Relaxed structures: TaW2B4

In TaW2B4, a fraction x of the B atoms was replaced by Ga. Every composition used one cell of 14 atoms with 8 of these sites, and the atoms and the lattice relaxed.

Ta2W4GaB7 (C2), relaxed in PBEsol (VASP) (doubtful: it relaxed to a cell whose proportions differ from the given one's by over 8%):
{"group": "C2", "cell": {"a": 4.541, "b": 14.27, "c": 4.533, "beta": 91.72}, "sites": [["B", "2a", 0, 0.434, 0], ["B", "2a", 0, 0.5655, 0], ["B", "2b", 0, 0.0779, 0.5], ["B", "4c", 0.2347, 0.3547, 0.2308], ["B", "4c", 0.2472, 0.1381, 0.7521], ["Ga", "2b", 0, 0.9331, 0.5], ["Ta", "2a", 0, 0.01, 0], ["Ta", "2b", 0, 0.5102, 0.5], ["W", "4c", 0.2338, 0.3069, 0.7587], ["W", "4c", 0.2384, 0.685, 0.7543]]}

Ta2W4Ga5B3 (C2), relaxed in PBEsol (VASP):
{"group": "C2", "cell": {"a": 5.183, "b": 15.426, "c": 4.799, "beta": 90.8}, "sites": [["B", "2a", 0, 0.433, 0], ["B", "2a", 0, 0.5435, 0], ["B", "2b", 0, 0.9424, 0.5], ["Ga", "2b", 0, 0.0701, 0.5], ["Ga", "4c", 0.13, 0.1889, 0.2221], ["Ga", "4c", 0.1421, 0.3263, 0.7318], ["Ta", "2a", 0, 0.9905, 0], ["Ta", "2b", 0, 0.4927, 0.5], ["W", "4c", 0.1237, 0.6629, 0.253], ["W", "4c", 0.1385, 0.8358, 0.7599]]}

Ta2W4Ga7B (C2), unstable to distortion according to a learned potential, relaxed in PBEsol (VASP):
{"group": "C2", "cell": {"a": 5.15, "b": 17.396, "c": 5.152, "beta": 116.64}, "sites": [["B", "2a", 0, 0.5806, 0], ["Ga", "2a", 0, 0.4434, 0], ["Ga", "2b", 0, 0.0709, 0.5], ["Ga", "2b", 0, 0.9273, 0.5], ["Ga", "4c", 0.2385, 0.6384, 0.762], ["Ga", "4c", 0.2438, 0.3565, 0.7568], ["Ta", "2a", 0, 0.0018, 0], ["Ta", "2b", 0, 0.5018, 0.5], ["W", "4c", 0.2496, 0.2069, 0.7492], ["W", "4c", 0.2499, 0.7853, 0.75]]}

TaW2Ga4 (C2/m), relaxed in PBEsol (VASP):
{"group": "C2/m", "cell": {"a": 5.211, "b": 17.781, "c": 2.707, "beta": 121.28}, "sites": [["Ga", "4g", 0, 0.4285, 0], ["Ga", "4h", 0, 0.1422, 0.5], ["Ta", "2a", 0, 0, 0], ["W", "4h", 0, 0.2871, 0.5]]}
